Relaxed point defects in TmSm3O6 (Ia-3)

Each is one defect in a periodic cell, named by the atoms that it adds and removes. Nearby atoms may have rearranged, and its site needn't be the most stable one. Unless it was free, the lattice is the bulk crystal's, which may come from another functional.

One O vacancy (O47Sm24Tm8, charge +1, atomic moments summing to 0.4 μB), loosely relaxed in r2SCAN+rVV10:
79
Lattice="0 0 -10.7646 0 10.7646 0 10.7646 0 0" pbc="T T T"
Sm 8.078 0.35 -10.763
Sm 2.694 10.417 -10.763
Sm 5.377 2.685 -10.398
Sm 10.762 8.077 -10.418
O 1.193 3.735 -9.452
O 7.035 4.049 -9.545
O 1.664 6.712 -9.549
O 9.108 9.446 -9.54
O 3.722 1.322 -9.446
O 9.563 1.665 -9.437
O 6.596 7.052 -9.442
O 4.181 9.082 -9.447
O 6.708 1.201 -9.096
O 4.025 4.177 -9.111
O 9.434 6.6 -9.105
O 1.335 9.551 -9.103
Tm 2.583 2.765 -8.169
Tm 8.079 2.682 -8.076
Sm 0.331 5.418 -8.068
Sm 5.726 5.387 -8.077
Tm 2.683 8.066 -8.078
Tm 8.085 8.065 -8.074
Sm 5.073 10.677 -8.12
Sm 10.427 10.759 -8.07
O 6.725 9.531 -7.054
O 1.405 1.221 -7.044
O 9.435 4.166 -7.047
O 4.056 6.61 -7.045
O 6.568 3.686 -6.709
O 1.216 7.059 -6.706
O 9.558 9.097 -6.706
O 9.124 1.325 -6.597
O 1.663 4.064 -6.62
O 7.045 6.695 -6.601
O 3.742 9.472 -6.612
Sm 0.007 2.689 -5.726
Sm 5.394 8.069 -5.726
Sm 8.08 5.028 -5.391
Sm 2.695 5.736 -5.384
Sm 8.085 10.412 -5.384
Sm 2.662 0.291 -5.342
Sm 5.437 2.709 -4.985
Sm 10.751 8.063 -5.024
O 7.066 1.33 -4.155
O 3.732 4.047 -4.178
O 9.092 6.699 -4.175
O 1.666 9.44 -4.17
O 9.551 3.712 -4.06
O 4.165 7.049 -4.057
O 6.606 9.103 -4.058
O 1.214 1.646 -4.049
O 4.07 1.207 -3.788
O 6.696 4.143 -3.727
O 1.327 6.598 -3.717
O 9.443 9.547 -3.713
Tm 2.691 2.69 -2.697
Tm 8.086 2.684 -2.679
Sm 5.024 5.385 -2.691
Sm 10.409 5.384 -2.694
Tm 2.693 8.068 -2.686
Tm 8.076 8.071 -2.693
Sm 0.343 10.759 -2.676
Sm 5.742 10.758 -2.692
O 9.443 1.216 -1.661
O 1.329 4.16 -1.688
O 6.708 6.588 -1.678
O 4.057 9.557 -1.668
O 6.592 1.668 -1.32
O 4.164 3.707 -1.328
O 9.549 7.047 -1.327
O 1.226 9.107 -1.319
O 1.681 1.331 -1.205
O 9.097 4.056 -1.219
O 3.718 6.711 -1.226
O 7.056 9.439 -1.218
Sm 10.752 2.696 -0.371
Sm 5.396 8.068 -0.372
Sm 2.684 5.052 -0.035
Sm 8.069 5.73 -0.002

One Sm vacancy (O48Sm23Tm8, charge -3), loosely relaxed in r2SCAN+rVV10:
79
Lattice="0 0 -10.7646 0 10.7646 0 10.7646 0 0" pbc="T T T"
Sm 2.693 5.029 -10.761
Sm 8.093 5.737 -10.759
Sm 8.139 0.381 -10.662
Sm 2.676 10.403 -10.737
Sm 5.391 2.688 -10.412
Sm 10.737 8.175 -10.324
O 8.885 9.286 -9.704
O 3.716 1.329 -9.555
O 9.373 1.953 -9.575
O 6.999 4.082 -9.566
O 1.675 6.677 -9.544
O 6.566 7.002 -9.468
O 1.235 3.716 -9.448
O 4.218 9.089 -9.448
O 1.427 9.473 -9.176
O 6.672 1.218 -9.077
O 4.052 4.169 -9.113
O 9.447 6.569 -9.098
Tm 2.663 2.657 -8.057
Tm 8.081 2.672 -8.063
Sm 0.367 5.382 -8.079
Sm 5.718 5.384 -8.077
Tm 2.661 8.105 -8.096
Tm 8.082 8.095 -8.091
Sm 5.018 10.763 -8.078
O 9.448 4.196 -7.056
O 6.672 9.548 -7.078
O 1.428 1.29 -6.976
O 4.053 6.597 -7.036
O 4.219 1.671 -6.705
O 6.567 3.766 -6.687
O 1.233 7.044 -6.706
O 1.674 4.086 -6.611
O 7.002 6.685 -6.588
O 9.375 8.813 -6.58
O 3.716 9.435 -6.598
O 8.885 1.48 -6.452
Sm 10.737 2.59 -5.83
Sm 5.393 8.077 -5.741
Sm 8.14 10.386 -5.493
Sm 2.676 0.361 -5.415
Sm 8.095 5.03 -5.397
Sm 2.692 5.733 -5.393
Sm 5.418 2.672 -5.024
Sm 10.763 8.08 -5.049
O 3.74 4.057 -4.174
O 1.693 9.438 -4.161
O 7.042 1.303 -4.137
O 1.206 1.678 -4.054
O 9.573 3.71 -4.068
O 9.104 6.699 -4.148
O 6.621 9.096 -4.075
O 4.178 7.049 -4.05
O 4.058 1.223 -3.708
O 6.728 4.162 -3.707
O 1.345 6.585 -3.71
O 9.467 9.566 -3.711
Sm 0.376 0.002 -2.696
Sm 5.768 0.001 -2.694
Tm 2.689 2.686 -2.705
Tm 8.105 2.665 -2.704
Sm 5.043 5.383 -2.695
Sm 10.413 5.383 -2.695
Tm 2.689 8.079 -2.682
Tm 8.106 8.102 -2.687
O 9.466 1.202 -1.68
O 1.345 4.181 -1.682
O 6.729 6.603 -1.689
O 4.057 9.543 -1.679
O 6.62 1.673 -1.314
O 4.179 3.715 -1.34
O 9.574 7.055 -1.323
O 1.205 9.092 -1.336
O 7.043 9.462 -1.253
O 1.692 1.328 -1.226
O 9.103 4.067 -1.242
O 3.74 6.707 -1.215
Sm 5.418 8.092 -0.368
Sm 10.762 2.687 -0.341

One Sm vacancy (O48Sm23Tm8, charge -2, atomic moments summing to 0.8 μB), relaxed in r2SCAN+rVV10:
79
Lattice="0 0 -10.7646 0 10.7646 0 10.7646 0 0" pbc="T T T"
Sm 8.127 0.39 -10.678
Sm 2.683 10.41 -10.744
Sm 5.385 2.691 -10.421
Sm 10.738 8.16 -10.338
O 8.884 9.296 -9.692
O 3.715 1.332 -9.556
O 9.384 1.945 -9.552
O 7 4.079 -9.567
O 1.669 6.695 -9.547
O 6.566 7 -9.468
O 1.234 3.728 -9.45
O 4.208 9.09 -9.446
O 1.418 9.482 -9.159
O 6.671 1.224 -9.082
O 4.051 4.171 -9.116
O 9.444 6.57 -9.104
Sm 5.019 -0.001 -8.078
Tm 2.675 2.675 -8.077
Tm 8.059 2.696 -8.077
Sm 0.359 5.384 -8.077
Sm 5.714 5.384 -8.077
Tm 2.671 8.096 -8.081
Tm 8.061 8.076 -8.091
O 6.671 9.541 -7.075
O 1.411 1.294 -6.99
O 9.444 4.191 -7.049
O 4.051 6.596 -7.035
O 4.202 1.673 -6.707
O 6.569 3.763 -6.688
O 1.233 7.037 -6.704
O 1.672 4.071 -6.608
O 7.001 6.687 -6.588
O 9.382 8.816 -6.599
O 3.714 9.436 -6.596
O 8.89 1.466 -6.463
Sm 10.744 2.613 -5.809
Sm 5.384 8.073 -5.736
Sm 8.127 10.357 -5.475
Sm 2.682 0.353 -5.403
Sm 8.087 5.037 -5.389
Sm 2.696 5.727 -5.386
Sm 5.413 2.678 -5.027
Sm 0.012 8.076 -5.041
O 7.06 1.303 -4.158
O 3.742 4.054 -4.176
O 1.696 9.436 -4.157
O 1.21 1.675 -4.06
O 9.575 3.709 -4.07
O 9.11 6.703 -4.15
O 6.622 9.094 -4.073
O 4.174 7.046 -4.048
O 4.063 1.215 -3.714
O 6.729 4.158 -3.707
O 1.347 6.587 -3.708
O 9.469 9.561 -3.717
Sm 0.374 0.001 -2.694
Sm 5.771 0 -2.697
Tm 2.694 2.688 -2.707
Tm 8.107 2.669 -2.702
Sm 5.046 5.382 -2.693
Sm 10.415 5.383 -2.694
Tm 2.694 8.077 -2.679
Tm 8.107 8.096 -2.685
O 9.468 1.205 -1.673
O 1.346 4.178 -1.682
O 6.731 6.604 -1.689
O 4.065 9.552 -1.676
O 6.62 1.672 -1.322
O 4.174 3.718 -1.341
O 9.575 7.056 -1.319
O 1.211 9.094 -1.327
O 1.696 1.329 -1.23
O 9.11 4.062 -1.238
O 3.743 6.71 -1.213
O 7.053 9.462 -1.244
Sm 5.417 8.089 -0.364
Sm 0.011 2.687 -0.348
Sm 2.696 5.039 -0.003
Sm 8.087 5.732 -0.001

One Tm vacancy (O48Sm24Tm7, charge -2, atomic moments summing to 0.9 μB), relaxed in r2SCAN+rVV10:
79
Lattice="0 0 -10.7646 0 10.7646 0 10.7646 0 0" pbc="T T T"
Sm 8.076 0.36 -10.757
Sm 2.653 5.046 -10.757
Sm 8.113 5.737 -10.753
Sm 5.378 2.733 -10.429
Sm 0.011 8.071 -10.405
O 4.002 1.139 -9.813
O 0.956 3.997 -9.624
O 9.084 9.421 -9.568
O 7.133 4.071 -9.534
O 1.677 6.757 -9.54
O 4.154 9.015 -9.454
O 9.572 1.658 -9.447
O 4.245 4.429 -9.378
O 6.631 7.061 -9.448
O 6.761 1.224 -9.092
O 9.446 6.619 -9.075
O 1.319 9.565 -9.106
Sm 5.049 0.006 -8.116
Tm 8.076 2.69 -8.074
Sm 5.756 5.391 -8.086
Tm 2.694 8.073 -8.074
Tm 8.077 8.072 -8.074
Sm 10.399 10.755 -8.061
Sm 0.34 5.376 -8.029
O 9.393 4.156 -7.056
O 6.708 9.526 -7.073
O 4.069 6.58 -7.041
O 1.142 0.95 -6.766
O 6.582 3.723 -6.7
O 1.236 7.13 -6.693
O 9.524 9.084 -6.7
O 9.019 1.309 -6.614
O 7.07 6.724 -6.58
O 3.712 9.388 -6.608
O 4.434 1.382 -6.521
O 1.387 4.242 -6.334
Sm 0.011 2.648 -5.719
Sm 5.378 8.074 -5.742
Sm 2.736 0.335 -5.39
Sm 8.079 5.021 -5.391
Sm 2.682 5.75 -5.374
Sm 8.04 10.406 -5.395
Sm 5.393 2.677 -5.014
Sm 0.015 8.108 -5.027
O 3.726 4.064 -4.184
O 9.1 6.72 -4.181
O 7.064 1.316 -4.139
O 9.53 3.691 -4.06
O 1.691 9.441 -4.145
O 1.229 1.674 -4.007
O 4.188 7.064 -4.04
O 6.588 9.098 -4.044
O 6.727 4.183 -3.7
O 1.32 6.625 -3.704
O 9.431 9.562 -3.714
O 4.075 1.23 -3.634
Sm 0.364 0.008 -2.691
Sm 5.743 0.012 -2.654
Tm 2.694 2.69 -2.691
Tm 8.077 2.69 -2.692
Sm 5.025 5.372 -2.689
Sm 10.411 5.368 -2.729
Tm 2.695 8.072 -2.691
Tm 8.077 8.073 -2.691
O 9.427 1.198 -1.683
O 1.313 4.15 -1.747
O 6.724 6.583 -1.669
O 4.069 9.52 -1.678
O 4.16 3.707 -1.375
O 6.623 1.69 -1.323
O 9.566 7.046 -1.339
O 1.201 9.08 -1.343
O 1.664 1.316 -1.198
O 9.09 4.064 -1.244
O 3.698 6.704 -1.237
O 7.053 9.425 -1.201
Sm 10.76 2.702 -0.37
Sm 5.374 8.036 -0.357
Sm 2.707 10.394 -0.008

One interstitial O atom (O49Sm24Tm8, charge -1, atomic moments summing to 0.9 μB), loosely relaxed in r2SCAN+rVV10:
81
Lattice="0 0 -10.7646 0 10.7646 0 10.7646 0 0" pbc="T T T"
Sm 8.074 5.733 -10.761
Sm 2.643 10.477 -10.711
Sm 5.404 2.714 -10.424
Sm 10.762 8.073 -10.401
O 3.896 1.291 -9.589
O 9.104 9.464 -9.566
O 1.26 1.171 -9.486
O 9.402 1.765 -9.467
O 1.185 3.812 -9.472
O 7.037 4.088 -9.538
O 1.676 6.718 -9.547
O 6.589 7.061 -9.444
O 4.153 9.091 -9.434
O 6.711 1.227 -9.077
O 4.027 4.139 -9.122
O 9.434 6.606 -9.099
O 1.318 9.464 -9.017
Tm 2.568 2.523 -8.199
Sm 10.417 0.109 -8.135
Tm 8.045 2.718 -8.066
Sm 0.351 5.387 -8.066
Sm 5.705 5.382 -8.088
Tm 2.712 8.055 -8.054
Tm 8.089 8.086 -8.073
Sm 5.057 10.754 -8.073
O 9.429 4.19 -7.029
O 4.061 6.583 -7.028
O 6.728 9.54 -7.042
O 1.292 1.161 -6.88
O 4.147 1.624 -6.732
O 6.57 3.755 -6.702
O 1.226 7.033 -6.697
O 9.563 9.087 -6.717
O 9.085 1.351 -6.609
O 1.643 4.024 -6.627
O 7.053 6.708 -6.607
O 3.737 9.416 -6.583
Sm 0 2.694 -5.714
Sm 5.395 8.065 -5.726
Sm 2.709 0.333 -5.358
Sm 8.068 5.038 -5.374
Sm 2.684 5.704 -5.392
Sm 8.104 10.41 -5.401
Sm 5.379 2.679 -5.059
Sm 0.003 8.068 -5.038
O 7.063 1.325 -4.186
O 3.746 4.061 -4.192
O 9.099 6.706 -4.158
O 1.668 9.415 -4.159
O 1.223 1.684 -4.055
O 4.161 7.045 -4.06
O 6.612 9.096 -4.06
O 9.547 3.723 -4.043
O 4.082 1.228 -3.724
O 6.71 4.157 -3.715
O 1.324 6.574 -3.714
O 9.446 9.543 -3.721
Sm 5.738 0.001 -2.697
Tm 2.707 2.702 -2.717
Tm 8.089 2.688 -2.684
Sm 5.039 5.387 -2.7
Sm 10.415 5.361 -2.664
Tm 2.693 8.078 -2.676
Tm 8.08 8.078 -2.688
Sm 0.374 10.763 -2.709
O 9.456 1.193 -1.665
O 1.334 4.152 -1.667
O 6.712 6.602 -1.672
O 4.062 9.549 -1.699
O 1.743 1.314 -1.349
O 6.606 1.672 -1.343
O 4.177 3.737 -1.343
O 9.554 7.047 -1.318
O 1.205 9.106 -1.308
O 9.097 4.042 -1.199
O 3.722 6.713 -1.219
O 7.046 9.44 -1.219
Sm 5.363 8.096 -0.359
Sm 0.064 2.608 -0.323
Sm 8.052 0.374 0.001
Sm 2.696 5.039 -0.005

One interstitial Sm atom (O48Sm25Tm8, charge +3), loosely relaxed in r2SCAN+rVV10:
81
Lattice="0 0 -10.7646 0 10.7646 0 10.7646 0 0" pbc="T T T"
Sm 5.419 2.703 -10.425
Sm 10.754 8.083 -10.423
O 7.099 4.036 -9.564
O 1.644 6.721 -9.56
O 3.613 1.37 -9.489
O 9.729 1.608 -9.46
O 4.182 9.087 -9.487
O 9.071 9.428 -9.482
Sm 1.348 1.342 -9.422
O 1.283 3.607 -9.389
O 6.597 7.036 -9.449
O 1.309 9.722 -9.153
O 6.727 1.203 -9.125
O 4.114 4.227 -9.11
O 9.446 6.6 -9.099
Tm 8.068 2.684 -8.059
Sm 0.343 5.417 -8.06
Sm 5.782 5.401 -8.079
Tm 8.008 8.017 -8.061
Tm 2.708 8.066 -8.081
Sm 5.036 10.743 -8.079
Sm 10.212 10.527 -7.876
Tm 3.012 3.01 -7.753
O 1.378 1.279 -7.157
O 9.448 4.141 -7.072
O 4.041 6.59 -7.083
O 6.685 9.546 -7.054
O 4.231 1.651 -6.655
O 6.594 3.68 -6.728
O 1.204 7.097 -6.728
O 9.095 1.279 -6.586
O 7.017 6.697 -6.588
O 9.432 8.96 -6.616
O 3.696 9.445 -6.624
O 1.657 4.111 -6.536
Sm 10.749 2.688 -5.731
Sm 5.366 8.07 -5.734
Sm 8.072 5.029 -5.402
Sm 2.69 5.778 -5.364
Sm 2.707 0.338 -5.348
Sm 8.015 10.381 -5.328
Sm 5.402 2.685 -4.988
Sm 10.762 8.06 -4.994
O 7.036 1.317 -4.171
O 3.684 4.036 -4.175
O 9.082 6.711 -4.178
O 1.667 9.441 -4.164
O 9.548 3.71 -4.084
O 4.18 7.011 -4.068
O 6.59 9.08 -4.054
O 1.207 1.641 -4.043
O 6.697 4.175 -3.753
O 4.04 1.201 -3.668
O 1.318 6.593 -3.732
O 9.444 9.56 -3.686
Tm 8.019 2.703 -2.76
Sm 10.381 5.437 -2.753
Tm 2.686 2.704 -2.696
Sm 5.031 5.361 -2.695
Tm 2.706 8.002 -2.748
Tm 8.07 8.068 -2.697
Sm 0.345 10.751 -2.681
Sm 5.774 10.759 -2.703
O 4.151 9.427 -1.806
O 9.433 1.283 -1.7
O 1.28 4.179 -1.676
O 6.713 6.587 -1.687
O 6.605 1.665 -1.322
O 4.142 3.692 -1.318
O 8.963 4.149 -1.336
O 9.563 7.079 -1.324
O 1.285 9.065 -1.336
O 3.714 6.68 -1.218
O 7.082 9.44 -1.204
O 1.615 1.306 -1.043
Sm 10.53 2.889 -0.556
Sm 5.439 8.012 -0.386
Sm 2.894 10.207 -0.237
Sm 8.089 0.341 -0.015
Sm 2.69 5.032 -0.019
Sm 8.063 5.771 -0.006

One interstitial Sm atom (O48Sm25Tm8, charge +2, atomic moments summing to 0.7 μB), loosely relaxed in r2SCAN+rVV10:
81
Lattice="0 0 -10.7646 0 10.7646 0 10.7646 0 0" pbc="T T T"
Sm 5.424 2.7 -10.436
Sm 10.745 8.092 -10.427
O 3.701 1.324 -9.555
O 7.097 4.037 -9.552
O 1.636 6.751 -9.566
O 9.76 1.6 -9.46
O 4.177 9.082 -9.49
O 9.052 9.415 -9.496
O 1.212 3.697 -9.439
O 6.577 7.017 -9.438
Sm 1.462 1.457 -9.307
O 4.107 4.235 -9.175
O 1.307 9.757 -9.165
O 6.755 1.196 -9.133
O 9.435 6.603 -9.103
Tm 8.092 2.68 -8.068
Sm 0.331 5.421 -8.063
Tm 8 8.006 -8.064
Tm 2.7 8.089 -8.084
Sm 5.054 10.738 -8.094
Sm 5.747 5.354 -8.034
Sm 10.217 10.54 -7.906
Tm 3.111 3.107 -7.657
O 1.329 1.209 -7.067
O 9.457 4.139 -7.069
O 4.044 6.66 -7.118
O 6.694 9.538 -7.055
O 4.239 1.589 -6.66
O 6.663 3.646 -6.725
O 1.216 7.095 -6.727
O 9.089 1.275 -6.59
O 7.012 6.686 -6.582
O 9.439 8.958 -6.629
O 3.699 9.455 -6.625
O 1.593 4.104 -6.531
Sm 10.743 2.671 -5.714
Sm 5.364 8.074 -5.743
Sm 8.076 5.021 -5.405
Sm 2.734 5.743 -5.411
Sm 2.705 0.328 -5.342
Sm 8.019 10.386 -5.335
Sm 5.357 2.729 -5.021
Sm 0.004 8.051 -5.003
O 7.019 1.326 -4.19
O 9.085 6.71 -4.178
O 1.664 9.431 -4.161
O 9.54 3.709 -4.075
O 3.651 4.039 -4.105
O 4.185 7.006 -4.08
O 6.591 9.083 -4.055
O 1.201 1.634 -4.013
O 6.686 4.181 -3.757
O 1.328 6.573 -3.75
O 4.042 1.212 -3.668
O 9.444 9.556 -3.69
Tm 8.008 2.701 -2.769
Sm 10.388 5.43 -2.75
Tm 2.704 7.994 -2.759
Sm 5.766 0 -2.712
Tm 2.684 2.698 -2.675
Sm 5.023 5.36 -2.689
Tm 8.068 8.065 -2.7
Sm 0.341 10.742 -2.672
O 4.139 9.432 -1.808
O 9.419 1.269 -1.719
O 1.276 4.174 -1.682
O 6.713 6.587 -1.684
O 6.607 1.661 -1.332
O 4.141 3.695 -1.309
O 8.96 4.136 -1.331
O 9.559 7.074 -1.324
O 1.272 9.045 -1.35
O 3.714 6.69 -1.226
O 7.078 9.44 -1.208
O 1.604 1.304 -1.007
Sm 10.542 2.859 -0.552
Sm 5.434 8.015 -0.379
Sm 2.862 10.211 -0.226
Sm 8.097 0.336 -0.023
Sm 2.673 5.05 -0.027
Sm 8.054 5.762 0.001

One interstitial Tm atom (O48Sm24Tm9, charge +2, atomic moments summing to 0.6 μB), loosely relaxed in r2SCAN+rVV10:
81
Lattice="0 0 -10.7646 0 10.7646 0 10.7646 0 0" pbc="T T T"
Sm 8.048 5.761 -10.758
Sm 5.411 2.693 -10.423
Sm 10.745 8.097 -10.43
O 7.094 4.025 -9.553
O 1.634 6.747 -9.571
O 3.599 1.357 -9.501
O 9.844 1.563 -9.463
O 4.17 9.095 -9.491
O 9.052 9.413 -9.489
O 1.268 3.596 -9.407
O 6.57 7.011 -9.432
Tm 1.435 1.432 -9.332
O 4.111 4.233 -9.179
O 1.304 9.84 -9.201
O 6.751 1.192 -9.135
O 9.441 6.598 -9.102
Tm 8.093 2.68 -8.06
Sm 0.345 5.407 -8.072
Tm 7.999 8.003 -8.06
Tm 2.707 8.09 -8.084
Sm 5.039 10.741 -8.089
Sm 5.737 5.336 -8.015
Sm 10.233 10.54 -7.905
Tm 3.079 3.073 -7.69
O 1.361 1.264 -7.168
O 9.463 4.14 -7.081
O 4.046 6.688 -7.136
O 6.687 9.543 -7.056
O 4.237 1.584 -6.657
O 6.691 3.628 -6.723
O 1.215 7.09 -6.74
O 9.101 1.275 -6.596
O 7.008 6.684 -6.576
O 9.437 8.952 -6.624
O 3.688 9.46 -6.625
O 1.589 4.107 -6.532
Sm 10.746 2.678 -5.727
Sm 5.364 8.079 -5.743
Sm 2.697 0.341 -5.356
Sm 8.081 5.021 -5.403
Sm 2.754 5.731 -5.43
Sm 8.021 10.391 -5.338
Sm 5.339 2.749 -5.032
Sm 0.01 8.045 -5.005
O 7.013 1.332 -4.197
O 9.089 6.709 -4.172
O 1.665 9.436 -4.166
O 9.545 3.709 -4.081
O 3.633 4.04 -4.077
O 4.192 7.002 -4.082
O 6.597 9.087 -4.056
O 1.196 1.631 -4.017
O 6.685 4.187 -3.761
O 1.336 6.565 -3.757
O 4.029 1.211 -3.672
O 9.449 9.557 -3.687
Tm 8.005 2.704 -2.769
Tm 2.707 7.993 -2.763
Sm 5.764 0.006 -2.718
Tm 2.683 2.704 -2.674
Sm 5.024 5.36 -2.686
Sm 10.393 5.427 -2.748
Tm 8.068 8.065 -2.7
Sm 0.338 10.741 -2.667
O 4.143 9.431 -1.814
O 9.416 1.274 -1.718
O 1.276 4.167 -1.668
O 6.712 6.593 -1.681
O 1.278 9.045 -1.353
O 6.602 1.662 -1.327
O 4.142 3.684 -1.304
O 8.955 4.14 -1.332
O 9.56 7.078 -1.319
O 3.714 6.683 -1.221
O 7.082 9.445 -1.207
O 1.565 1.3 -0.924
Sm 10.542 2.858 -0.534
Sm 5.431 8.017 -0.375
Sm 2.862 10.229 -0.226
Sm 8.101 0.334 -0.023
Sm 2.68 5.037 -0.022

O in place of one Sm atom (O49Sm23Tm8, charge +1, atomic moments summing to 1.7 μB), loosely relaxed in r2SCAN+rVV10:
80
Lattice="0 0 -10.7646 0 10.7646 0 10.7646 0 0" pbc="T T T"
Sm 2.68 10.439 -10.754
Sm 8.116 0.487 -10.713
Sm 5.392 2.701 -10.425
Sm 0.065 8.073 -10.367
O 3.735 1.327 -9.56
O 9.392 1.953 -9.582
O 6.995 4.099 -9.561
O 1.661 6.721 -9.57
O 1.244 3.75 -9.475
O 6.562 7.03 -9.44
O 4.164 9.083 -9.431
O 9.19 9.542 -9.204
O 6.681 1.221 -9.085
O 4.043 4.173 -9.124
O 9.413 6.65 -9.102
O 1.385 9.523 -9.061
Tm 2.721 2.715 -8.147
Tm 8.076 2.692 -8.079
Sm 0.34 5.349 -8.09
Sm 5.685 5.333 -8.062
Tm 7.891 7.913 -8.064
O 9.937 10.014 -8.067
Sm 5.029 10.762 -8.076
Tm 2.717 8.058 -8.037
O 1.37 1.245 -7.068
O 6.735 9.511 -7.055
O 9.434 4.213 -7.047
O 4.05 6.587 -7.007
O 9.661 9.16 -6.989
O 4.159 1.664 -6.715
O 6.558 3.768 -6.682
O 1.199 7.02 -6.72
O 1.667 4 -6.625
O 7.024 6.698 -6.572
O 3.743 9.424 -6.577
O 8.899 1.478 -6.458
Sm 10.686 2.637 -5.772
Sm 5.369 8.076 -5.675
Sm 2.732 0.335 -5.356
Sm 8.079 5.019 -5.368
Sm 2.692 5.689 -5.378
Sm 8.053 10.493 -5.403
Sm 5.394 2.686 -5.03
Sm 0.091 8.06 -5.016
O 3.741 4.049 -4.177
O 9.132 6.746 -4.197
O 1.711 9.424 -4.152
O 7.035 1.304 -4.132
O 1.226 1.65 -4.103
O 9.57 3.724 -4.069
O 4.156 7.025 -4.043
O 6.601 9.123 -4.016
O 9.479 9.573 -3.847
O 4.081 1.195 -3.701
O 6.723 4.149 -3.706
O 1.325 6.634 -3.74
Sm 0.37 0.011 -2.709
Tm 2.695 2.692 -2.711
Tm 8.106 2.695 -2.7
Sm 5.056 5.374 -2.692
Sm 10.417 5.393 -2.701
Tm 2.716 8.076 -2.669
Tm 8.113 8.108 -2.692
Sm 5.766 0.015 -2.642
O 9.467 1.212 -1.699
O 1.348 4.199 -1.719
O 6.741 6.622 -1.689
O 4.074 9.56 -1.64
O 6.658 1.685 -1.292
O 4.173 3.715 -1.341
O 9.112 4.085 -1.251
O 9.583 7.09 -1.305
O 1.213 9.101 -1.307
O 1.694 1.326 -1.247
O 3.748 6.719 -1.216
O 7.156 9.443 -1.123
Sm 0.015 2.703 -0.363
Sm 5.395 8.091 -0.365
Sm 2.697 5.041 -0.045
Sm 8.081 5.718 -0.028

O in place of one Sm atom (O49Sm23Tm8, charge -1), loosely relaxed in r2SCAN+rVV10:
80
Lattice="0 0 -10.7646 0 10.7646 0 10.7646 0 0" pbc="T T T"
Sm 8.113 0.466 -10.688
Sm 2.688 10.405 -10.744
Sm 5.368 2.682 -10.401
Sm 0.073 8.102 -10.332
O 9.37 1.958 -9.578
O 6.981 4.085 -9.564
O 1.657 6.667 -9.571
O 3.72 1.306 -9.542
O 1.23 3.705 -9.457
O 6.556 6.997 -9.454
O 4.242 9.073 -9.445
O 9.085 9.472 -9.256
O 1.452 9.438 -9.199
O 6.678 1.217 -9.07
O 4.035 4.149 -9.107
O 9.401 6.617 -9.115
Tm 2.644 2.629 -8.059
Tm 8.078 2.687 -8.058
Sm 5.67 5.323 -8.062
Sm 0.352 5.352 -8.091
Tm 7.902 7.908 -8.063
Tm 2.695 8.096 -8.096
Sm 5.028 10.754 -8.074
O 9.671 10.046 -7.992
O 9.436 4.215 -7.061
O 6.698 9.497 -7.058
O 1.413 1.27 -6.965
O 4.056 6.589 -7.016
O 9.545 9.031 -6.902
O 4.215 1.653 -6.701
O 6.553 3.768 -6.676
O 1.212 7.044 -6.735
O 1.66 4.083 -6.629
O 7.013 6.681 -6.56
O 3.723 9.42 -6.594
O 8.847 1.539 -6.394
Sm 10.746 2.594 -5.82
Sm 5.353 8.076 -5.691
Sm 8.064 10.479 -5.456
Sm 2.681 0.358 -5.412
Sm 8.096 4.993 -5.373
Sm 2.685 5.709 -5.403
Sm 0.073 8.078 -5.056
Sm 5.397 2.668 -5.017
O 3.729 4.049 -4.176
O 9.13 6.739 -4.211
O 1.691 9.419 -4.165
O 7.03 1.287 -4.12
O 1.206 1.66 -4.053
O 9.58 3.722 -4.057
O 4.161 7.026 -4.038
O 6.604 9.117 -4.035
O 1.314 6.629 -3.756
O 9.465 9.576 -3.842
O 4.072 1.206 -3.686
O 6.727 4.142 -3.693
Sm 5.764 0.007 -2.651
Tm 2.685 2.671 -2.707
Tm 8.117 2.678 -2.709
Sm 5.039 5.362 -2.69
Sm 10.417 5.392 -2.704
Tm 2.698 8.07 -2.679
Tm 8.115 8.099 -2.706
Sm 0.367 10.762 -2.707
O 9.46 1.19 -1.685
O 1.339 4.187 -1.702
O 6.738 6.608 -1.708
O 4.077 9.524 -1.672
O 6.652 1.668 -1.281
O 4.175 3.695 -1.337
O 9.112 4.068 -1.251
O 9.567 7.08 -1.321
O 1.204 9.074 -1.341
O 1.684 1.311 -1.236
O 3.733 6.694 -1.212
O 7.148 9.437 -1.153
Sm 0.012 2.682 -0.35
Sm 5.401 8.074 -0.382
Sm 2.693 5.004 -0.01
Sm 8.08 5.702 -0.03
